Relaxed structures from a DFT study of an O vacancy holding one H in amorphous In2O3

They can include metastable forms and reference structures, such as a clean host or a free molecule. Learned potentials proposed many of the starting structures, and made any amorphous part.

A periodic cell (HIn72O107, charge +1), relaxed in r2SCAN:
180
Lattice="13.4364 0 0 0 13.4364 0 0 0 13.4364" pbc="T T T"
O 13.276 5.546 0.007
In 10.445 12.072 0.01
O 2.064 3.861 0.056
O 12.546 2.038 0.238
O 2.753 11.496 0.217
O 8.283 11.842 0.227
O 12.705 12.214 0.186
O 8.271 2.106 0.326
O 10.723 4.289 0.281
O 6.384 7.61 0.281
In 7.288 9.601 0.296
In 2.256 9.313 0.457
In 6.837 3.625 0.565
O 11.009 7.534 0.75
O 0.177 9.573 0.668
O 1.782 7.245 0.757
O 7.949 5.44 0.959
O 10.335 0.495 1.116
In 0.186 3.803 1.07
O 5.641 10.716 1.176
In 13.154 7.397 1.486
In 2.606 13.171 1.469
In 3.729 3.858 1.594
O 10.743 10.909 1.743
O 6.761 0.385 1.82
In 10.171 5.689 1.76
O 4.419 5.825 1.76
In 6.422 6.477 2.104
In 12.905 10.97 2.107
In 12.263 1.017 2.213
O 3.22 1.882 2.218
O 5.725 3.224 2.229
O 8.162 9.859 2.166
O 0.893 0.388 2.339
In 10.166 8.945 2.261
In 7.182 11.835 2.349
In 8.793 1.3 2.395
O 3.055 8.931 2.388
O 1.768 4.731 2.582
In 2.766 6.625 2.804
O 13.265 2.89 2.9
O 12.262 5.955 2.858
O 9.01 7.327 2.913
O 12.154 8.915 2.931
In 4.827 9.784 2.902
O 4.088 12.829 3.007
In 5.198 1.302 3.069
O 10.636 1.712 3.33
O 12.177 12.617 3.287
O 9.677 4.608 3.388
O 0.971 7.58 3.459
O 5.895 8.054 3.489
O 8.576 12.896 3.617
In 1.638 1.891 3.66
In 10.315 11.902 3.714
O 0.824 11.072 3.759
O 7.806 2.159 4.014
O 6.849 5.566 4.007
O 6.348 10.834 4.024
In 0.144 4.677 4.11
In 7.721 9.121 4.115
In 1.798 9.35 4.191
O 9.737 9.936 4.371
In 12.395 7.538 4.499
In 10.273 3.146 4.705
In 8.917 6.083 4.691
O 4.657 2.727 4.775
O 3.558 6.137 4.782
O 3.723 10.154 4.764
O 5.96 0.236 4.879
In 6.715 3.669 4.922
In 4.691 12.013 5.011
O 0.607 0.895 5.194
O 1.617 3.44 5.222
In 13.356 12.411 5.153
In 5.573 6.719 5.308
In 7.935 0.541 5.449
O 12.074 3.816 5.65
O 7.758 7.731 5.65
O 13.408 6.107 5.672
O 10.653 6.918 5.657
O 11.212 12.081 5.718
O 8.75 4.26 5.884
O 12.836 9.146 5.906
In 3.459 4.306 5.97
In 11.017 9.999 6.042
O 9.721 1.542 6.091
O 1.998 8.679 6.19
In 4.951 1.378 6.399
O 5.566 4.823 6.391
O 3.62 13.243 6.408
In 13.43 2.394 6.479
O 6.872 2.264 6.846
In 3.951 9.4 6.795
In 1.39 6.819 6.985
O 5.3 11.031 6.969
O 8.422 12.61 6.975
In 11.616 5.62 7.112
O 4.989 7.686 7.052
O 0.23 11.839 7.176
In 10.476 13.388 7.285
In 8.852 8 7.444
In 8.979 2.91 7.529
In 0.697 9.851 7.565
O 9.774 9.852 7.598
O 12.23 1.142 7.687
O 4.057 2.786 7.664
O 2.615 5.37 7.761
In 7.148 11.387 8.091
O 0.937 2.916 8.236
In 5.945 3.83 8.234
O 2.739 10.445 8.238
O 10.656 4.077 8.332
O 7.79 6.437 8.259
In 3.777 12.251 8.257
O 13.249 6.1 8.395
O 10.458 6.941 8.454
O 7.193 9.286 8.619
In 6.066 7.374 8.846
O 1.716 8.075 8.786
O 5.718 12.932 8.813
O 9.684 1.346 8.936
In 13.321 13.131 8.894
O 2.063 0.01 8.98
In 2.665 2.07 9.03
O 12.652 9.489 9.044
O 7.951 3.894 9.051
O 11.188 12.375 9.07
O 5.125 5.399 9.412
In 10.787 10.382 9.429
In 0.758 4.517 9.512
In 9.281 5.552 9.529
H 10.235 7.902 9.521
In 11.48 2.492 9.62
In 3.208 6.354 9.567
O 4.316 8.132 9.913
O 8.624 11.337 9.907
In 13.402 7.718 9.975
O 5.876 2.665 10.158
O 9.88 8.63 10.19
In 2.779 9.546 10.248
In 9.498 13.211 10.315
O 12.993 1.236 10.371
In 5.652 0.579 10.54
O 2.652 3.65 10.504
In 7.857 9.397 10.634
O 3.701 11.444 10.645
O 3.625 1.113 10.746
O 12.577 4.001 10.666
O 1.39 6.174 10.701
In 7.984 2.858 10.854
O 6.865 7.395 10.884
O 0.387 12.189 10.934
In 2.34 12.893 11.143
O 7.748 0.754 11.186
O 10.028 2.993 11.252
In 5.002 4.329 11.267
O 11.979 7.093 11.357
O 1.038 9.166 11.373
O 3.91 6.062 11.873
O 6.286 9.978 11.905
O 11.169 10.46 11.891
O 10.706 0.164 11.959
O 7.036 4.419 12.026
In 5.113 7.838 12.005
In 11.652 5.156 12.067
In 13.253 10.634 12.205
In 13.02 0.45 12.286
In 2.863 2.388 12.265
In 10.732 8.434 12.251
In 7.997 6.399 12.416
O 3.663 9.237 12.412
O 5.423 13.136 12.452
O 8.718 8.577 12.596
In 4.674 11.177 12.643
In 1.912 5.844 12.685
O 1.791 0.668 12.823
In 10.41 2.185 13.149
O 4.696 3.192 13.051
In 7.291 0.183 13.203

A periodic cell (HIn72O107, charge +1), relaxed in HSE06:
180
Lattice="13.4364 0 0 0 13.4364 0 0 0 13.4364" pbc="T T T"
O 2.056 3.87 0.037
O 13.279 5.537 0.019
In 10.46 12.081 0.032
O 12.54 2.057 0.237
O 12.708 12.229 0.178
O 10.674 4.328 0.252
O 6.322 7.61 0.3
In 7.262 9.541 0.313
O 2.81 11.496 0.319
O 8.309 11.871 0.26
O 8.299 2.087 0.362
In 2.285 9.328 0.511
In 6.928 3.636 0.584
O 1.769 7.26 0.749
O 11.04 7.555 0.743
O 0.224 9.619 0.68
O 7.932 5.483 0.939
O 10.37 0.509 1.128
In 0.217 3.806 1.083
O 5.662 10.701 1.197
In 3.75 3.827 1.527
In 13.172 7.412 1.506
In 2.641 13.168 1.53
O 6.782 0.36 1.829
In 10.208 5.705 1.773
O 4.399 5.792 1.758
O 10.774 10.919 1.767
O 5.731 3.203 2.148
In 6.381 6.452 2.096
O 8.193 9.825 2.144
In 12.926 10.986 2.115
In 12.272 1.025 2.216
O 3.236 1.892 2.237
O 0.912 0.41 2.319
In 10.208 8.952 2.263
In 7.224 11.812 2.331
In 8.812 1.277 2.409
O 3.098 8.904 2.41
O 1.749 4.731 2.575
In 2.765 6.594 2.811
O 13.27 2.89 2.897
O 12.288 5.958 2.854
O 9.101 7.319 2.92
O 12.185 8.902 2.933
In 4.866 9.762 2.917
O 4.111 12.872 3.048
In 5.242 1.318 3.071
O 10.642 1.707 3.344
O 12.201 12.629 3.299
O 9.694 4.594 3.372
O 1.001 7.59 3.46
O 5.939 8.04 3.486
O 8.605 12.88 3.62
In 1.642 1.903 3.653
In 10.346 11.903 3.725
O 0.816 11.056 3.786
O 7.776 2.141 3.995
O 6.868 5.559 4.002
O 6.388 10.819 4.009
In 0.156 4.67 4.117
In 7.758 9.111 4.098
In 1.828 9.353 4.189
O 9.759 9.94 4.363
In 12.421 7.525 4.505
In 10.298 3.149 4.702
In 8.949 6.074 4.673
O 4.71 2.75 4.755
O 3.611 6.127 4.754
O 3.748 10.171 4.753
O 5.978 0.239 4.895
In 6.751 3.675 4.947
In 4.723 12.02 5.01
O 0.629 0.892 5.186
O 1.646 3.437 5.207
In 13.366 12.415 5.171
In 5.604 6.714 5.311
In 7.944 0.534 5.439
O 12.092 3.802 5.643
O 10.698 6.852 5.627
O 7.809 7.725 5.63
O 0.005 6.099 5.667
O 11.22 12.063 5.725
O 8.768 4.249 5.868
O 12.814 9.113 5.935
In 3.473 4.332 5.952
In 11.015 9.986 6.041
O 9.706 1.545 6.091
O 2.008 8.693 6.184
In 4.954 1.409 6.367
O 5.578 4.83 6.397
O 3.66 13.258 6.408
In 13.43 2.379 6.468
In 3.954 9.414 6.781
O 6.867 2.281 6.853
In 1.366 6.84 7.006
O 5.042 7.736 7.024
O 5.306 11.042 6.954
O 8.408 12.622 6.986
In 11.597 5.619 7.127
O 0.241 11.822 7.181
In 10.466 13.39 7.279
In 8.981 2.913 7.524
In 8.796 8.007 7.468
O 12.239 1.098 7.639
O 4.051 2.796 7.64
In 0.686 9.841 7.574
O 9.754 9.831 7.574
O 2.646 5.428 7.731
In 7.13 11.401 8.102
O 0.92 2.945 8.21
In 5.936 3.829 8.234
O 2.767 10.446 8.245
In 3.772 12.259 8.234
O 10.648 4.065 8.332
O 7.733 6.466 8.294
O 13.226 6.088 8.4
O 10.397 6.925 8.433
O 7.164 9.308 8.651
O 1.632 8.121 8.759
O 2.045 0.026 8.947
O 9.679 1.341 8.935
In 6.015 7.395 8.868
O 5.693 12.873 8.879
In 13.291 13.128 8.886
In 2.644 2.087 8.986
O 7.948 3.893 9.038
O 12.601 9.492 9.027
O 11.162 12.37 9.056
O 5.116 5.374 9.435
In 10.751 10.384 9.395
In 0.697 4.508 9.528
In 9.232 5.575 9.541
H 10.187 7.923 9.541
In 3.192 6.282 9.593
In 11.431 2.502 9.65
O 4.243 8.087 9.918
O 8.627 11.338 9.915
In 13.371 7.74 9.974
O 5.881 2.66 10.148
O 9.854 8.65 10.189
In 2.756 9.547 10.25
In 9.496 13.213 10.323
O 12.927 1.229 10.355
O 2.565 3.645 10.46
In 5.636 0.584 10.557
O 3.615 1.134 10.696
O 12.53 4.01 10.683
O 1.371 6.18 10.695
In 7.824 9.411 10.654
O 3.643 11.434 10.704
In 7.978 2.84 10.828
O 6.804 7.409 10.908
O 0.368 12.202 10.924
In 2.315 12.926 11.084
O 7.736 0.753 11.195
O 9.997 2.944 11.266
In 5.036 4.319 11.287
O 11.951 7.102 11.349
O 1.003 9.193 11.335
O 3.893 6.03 11.878
O 6.285 9.995 11.937
O 11.173 10.445 11.944
O 10.688 0.147 11.969
O 7.044 4.375 12.041
In 5.067 7.818 12.03
In 11.669 5.185 12.094
In 2.817 2.404 12.208
In 13.251 10.649 12.209
In 13.011 0.461 12.277
In 10.712 8.44 12.254
In 8.013 6.375 12.359
O 3.646 9.235 12.429
O 5.435 13.13 12.453
O 8.694 8.55 12.586
O 1.762 0.685 12.749
In 1.894 5.857 12.685
In 4.665 11.182 12.66
O 4.642 3.163 12.997
In 7.294 0.177 13.211
In 10.416 2.192 13.161

A periodic cell (HIn72O107, charge +1), relaxed in r2SCAN:
180
Lattice="13.4364 0 0 0 13.4364 0 0 0 13.4364" pbc="T T T"
O 2.149 3.873 0.024
O 12.562 2.062 0.21
O 10.605 4.323 0.216
O 2.756 11.53 0.222
O 8.297 11.838 0.171
O 12.702 12.216 0.159
O 8.311 2.08 0.335
In 7.3 9.714 0.339
O 6.188 7.87 0.532
In 2.27 9.333 0.511
In 6.932 3.645 0.557
O 1.756 7.252 0.731
O 11.069 7.5 0.698
O 0.209 9.604 0.661
O 10.374 0.48 1.105
In 0.307 3.752 1.075
O 7.886 5.475 1.111
O 5.623 10.825 1.216
In 13.153 7.412 1.436
In 2.646 13.238 1.413
In 3.785 3.867 1.543
O 10.745 10.895 1.719
O 6.782 0.412 1.829
In 10.237 5.696 1.775
O 4.408 5.836 1.833
In 12.905 10.978 2.093
In 12.277 1.003 2.2
O 3.233 1.914 2.204
O 5.761 3.233 2.195
In 6.372 6.506 2.231
In 10.15 8.923 2.179
O 8.164 9.948 2.223
O 0.906 0.355 2.296
In 8.823 1.307 2.378
O 3.103 8.911 2.398
In 7.146 11.881 2.421
O 1.783 4.723 2.556
O 12.322 5.914 2.786
In 2.754 6.607 2.841
O 13.324 2.838 2.882
O 8.97 7.373 2.913
O 12.147 8.908 2.868
In 4.877 9.765 2.904
O 4.081 12.905 3.015
In 5.211 1.35 3.084
O 10.659 1.824 3.234
O 12.159 12.614 3.287
O 9.65 4.658 3.397
O 0.995 7.625 3.412
O 5.887 8.064 3.63
O 8.629 12.908 3.598
In 1.666 1.813 3.665
In 10.32 11.822 3.707
O 0.81 11.061 3.754
O 7.871 2.195 4.033
In 0.184 4.621 4.073
O 6.848 5.584 4.111
O 6.345 10.846 4.074
In 7.753 9.122 4.151
In 1.832 9.372 4.181
In 12.482 7.532 4.415
O 9.769 9.888 4.375
In 10.237 3.163 4.679
In 8.933 6.139 4.717
O 4.725 2.716 4.815
O 3.733 10.18 4.751
O 5.985 0.238 4.878
O 3.528 6.111 4.853
In 6.749 3.675 4.993
In 4.654 12.051 4.98
O 0.574 0.825 5.162
O 1.648 3.363 5.199
In 13.323 12.343 5.171
In 7.97 0.519 5.394
In 5.558 6.711 5.405
O 10.786 6.856 5.446
O 12.1 3.784 5.569
O 0.087 6.079 5.588
O 7.833 7.771 5.73
O 11.212 11.988 5.718
O 8.786 4.276 5.944
O 12.868 9.112 5.881
O 9.784 1.472 6.039
In 3.467 4.243 5.981
In 11.021 9.881 6.053
O 2.033 8.673 6.16
In 13.376 2.311 6.427
O 3.582 13.277 6.37
In 5.007 1.333 6.46
O 5.562 4.812 6.462
In 3.953 9.43 6.79
O 6.901 2.266 6.88
In 11.716 5.589 6.91
In 1.473 6.8 6.945
O 8.401 12.625 6.945
O 5.251 11.092 6.976
O 4.949 7.7 7.109
O 0.217 11.775 7.198
In 10.464 13.275 7.279
In 8.98 2.765 7.485
In 8.743 8.162 7.631
In 0.688 9.781 7.568
O 9.745 9.95 7.594
O 12.203 1.047 7.683
O 4.067 2.761 7.673
O 2.61 5.322 7.812
O 10.458 6.904 8.117
In 7.063 11.495 8.08
O 0.871 2.869 8.15
O 10.733 3.966 8.181
O 2.721 10.439 8.237
In 3.715 12.274 8.23
In 5.915 3.829 8.302
O 13.24 6.081 8.29
O 7.691 6.513 8.303
O 7.058 9.347 8.603
O 1.641 8.071 8.75
O 5.634 13.118 8.705
O 9.672 1.318 8.947
In 9.347 5.458 8.934
In 5.976 7.424 8.941
In 13.293 13.038 8.912
In 2.601 2.058 8.973
O 8.015 3.881 9.001
O 12.578 9.413 9.002
O 2.025 13.434 8.968
O 11.131 12.278 9.104
In 0.745 4.509 9.393
O 5.154 5.419 9.488
In 10.74 10.258 9.466
In 11.533 2.424 9.555
In 3.161 6.282 9.644
In 13.281 7.636 9.914
O 8.362 11.482 9.86
O 4.232 8.112 9.97
O 5.955 2.763 10.222
In 2.703 9.538 10.245
O 9.582 8.732 10.266
In 9.479 13.172 10.316
O 13.005 1.166 10.354
O 2.503 3.636 10.405
In 5.673 0.663 10.512
O 12.602 3.951 10.565
In 7.718 9.526 10.612
O 3.683 11.44 10.63
O 3.642 1.144 10.666
O 1.246 6.163 10.668
In 8.121 2.828 10.803
O 0.42 12.144 10.94
O 6.802 7.489 10.996
In 2.357 12.926 11.126
O 7.759 0.776 11.192
O 10.157 3.025 11.212
O 11.708 6.905 11.192
O 0.94 9.093 11.319
In 5.311 4.55 11.421
O 3.737 6.077 11.787
O 10.696 0.168 11.94
O 11.151 10.39 11.916
O 7.452 4.414 12.003
O 6.277 10.047 11.971
In 2.948 2.477 12.144
In 11.729 5.003 12.052
In 4.991 7.807 12.12
In 10.594 8.352 12.148
In 13.233 10.595 12.195
In 13.058 0.448 12.287
O 3.609 9.283 12.411
O 5.413 13.179 12.413
In 1.826 5.853 12.644
In 4.648 11.22 12.644
In 7.612 6.55 12.743
O 1.843 0.741 12.777
H 5.772 5.797 12.868
O 4.802 3.219 12.997
O 8.71 8.35 12.964
In 10.425 2.174 13.135
In 7.279 0.178 13.199
O 13.28 5.463 13.422
In 10.457 12.069 13.43

A periodic cell (HIn72O107, charge +1), relaxed in HSE06:
180
Lattice="13.4364 0 0 0 13.4364 0 0 0 13.4364" pbc="T T T"
O 2.131 3.868 0.013
In 10.473 12.082 0.024
O 12.552 2.077 0.212
O 10.576 4.375 0.194
O 12.711 12.241 0.165
In 7.292 9.644 0.345
O 2.815 11.524 0.295
O 8.317 11.871 0.255
O 8.326 2.072 0.366
O 6.153 7.838 0.517
In 2.305 9.345 0.529
In 6.966 3.633 0.568
O 1.74 7.273 0.711
O 11.133 7.545 0.695
O 0.261 9.659 0.683
O 10.402 0.509 1.113
In 0.314 3.749 1.08
O 7.812 5.478 1.111
O 5.655 10.79 1.229
In 3.785 3.837 1.498
In 13.177 7.453 1.461
In 2.659 13.228 1.454
O 6.797 0.391 1.839
In 10.309 5.715 1.802
O 4.373 5.805 1.809
O 10.775 10.911 1.751
O 5.745 3.205 2.139
In 12.93 10.997 2.111
In 12.279 1.011 2.207
O 3.232 1.916 2.214
In 6.311 6.469 2.222
In 10.201 8.932 2.186
O 8.196 9.881 2.202
O 0.916 0.38 2.292
In 8.837 1.295 2.391
O 3.134 8.894 2.405
In 7.208 11.849 2.371
O 1.764 4.725 2.554
O 12.355 5.929 2.783
In 2.751 6.586 2.843
O 13.317 2.847 2.881
O 9.124 7.317 2.884
O 12.184 8.918 2.892
In 4.907 9.748 2.906
O 4.085 12.93 3.038
In 5.232 1.346 3.069
O 10.662 1.775 3.285
O 12.188 12.623 3.303
O 9.677 4.613 3.374
O 1.022 7.634 3.422
O 5.935 8.054 3.608
O 8.649 12.888 3.591
In 1.661 1.834 3.66
In 10.352 11.838 3.719
O 0.806 11.047 3.795
O 7.847 2.177 4.024
O 6.386 10.843 4.041
In 0.193 4.625 4.08
O 6.865 5.577 4.105
In 7.775 9.137 4.144
In 1.867 9.376 4.177
In 12.503 7.532 4.432
O 9.782 9.907 4.376
In 10.259 3.155 4.688
In 8.963 6.116 4.674
O 3.764 10.186 4.736
O 4.747 2.744 4.785
O 3.597 6.106 4.802
O 5.987 0.248 4.88
In 6.768 3.676 5
In 4.687 12.051 4.97
O 0.6 0.837 5.172
O 1.669 3.375 5.186
In 13.342 12.362 5.187
In 7.969 0.496 5.37
In 5.592 6.708 5.401
O 10.822 6.772 5.409
O 12.117 3.774 5.574
O 0.112 6.081 5.594
O 7.884 7.764 5.685
O 11.227 11.993 5.726
O 8.791 4.259 5.937
O 12.834 9.078 5.932
O 9.759 1.464 6.039
In 3.474 4.282 5.955
In 11.019 9.901 6.055
O 2.039 8.691 6.158
In 4.981 1.375 6.399
In 13.377 2.306 6.434
O 3.614 13.282 6.362
O 5.568 4.813 6.46
In 3.958 9.443 6.777
O 6.872 2.271 6.884
In 11.718 5.582 6.91
O 5.261 11.101 6.947
O 8.389 12.628 6.937
In 1.432 6.838 6.986
O 5.009 7.749 7.074
O 0.227 11.782 7.206
In 10.452 13.28 7.279
In 8.953 2.735 7.476
In 8.703 8.166 7.608
In 0.671 9.798 7.581
O 9.738 9.922 7.581
O 12.2 1.037 7.667
O 4.049 2.768 7.651
O 2.637 5.384 7.771
O 0.865 2.903 8.141
O 10.405 6.891 8.074
In 7.05 11.512 8.083
O 10.707 3.948 8.17
O 2.756 10.444 8.245
In 3.712 12.285 8.204
In 5.896 3.812 8.292
O 13.216 6.073 8.303
O 7.649 6.546 8.313
O 7.04 9.361 8.607
O 1.553 8.134 8.727
In 9.292 5.437 8.828
O 5.612 13.037 8.786
O 2.016 0.014 8.949
O 9.656 1.305 8.939
In 2.587 2.073 8.947
In 13.268 13.049 8.918
O 7.995 3.863 8.987
In 5.936 7.439 8.954
O 12.548 9.44 9.023
O 11.112 12.28 9.092
In 0.67 4.503 9.422
In 10.711 10.267 9.444
O 5.16 5.389 9.504
In 11.476 2.429 9.578
In 3.158 6.171 9.666
O 8.369 11.496 9.835
In 13.27 7.674 9.929
O 4.156 8.041 9.961
O 5.952 2.742 10.208
In 2.701 9.531 10.245
O 9.572 8.79 10.312
In 9.47 13.176 10.325
O 12.945 1.172 10.353
O 2.457 3.644 10.377
In 5.653 0.653 10.538
O 3.626 1.163 10.641
O 12.526 3.972 10.579
In 7.697 9.551 10.598
O 1.234 6.169 10.658
O 3.636 11.422 10.694
In 8.098 2.816 10.794
O 0.404 12.169 10.942
O 6.746 7.53 11.011
In 2.342 12.943 11.09
O 7.742 0.775 11.207
O 10.111 2.967 11.223
O 11.723 6.952 11.215
O 0.943 9.133 11.317
In 5.321 4.509 11.423
O 3.706 6.017 11.796
O 10.667 0.144 11.954
O 7.44 4.386 12.015
O 6.354 10.143 11.998
O 11.163 10.397 11.992
In 2.911 2.482 12.117
In 11.735 5.064 12.075
In 4.938 7.732 12.131
In 10.589 8.381 12.168
In 13.236 10.618 12.209
In 13.052 0.461 12.287
O 3.645 9.266 12.432
O 5.417 13.181 12.431
In 1.8 5.856 12.647
O 1.824 0.746 12.732
In 7.583 6.536 12.737
In 4.662 11.218 12.656
H 5.749 5.793 12.823
O 4.758 3.195 12.963
O 8.711 8.28 12.983
In 10.425 2.187 13.14
In 7.282 0.173 13.21
O 13.286 5.445 13.428
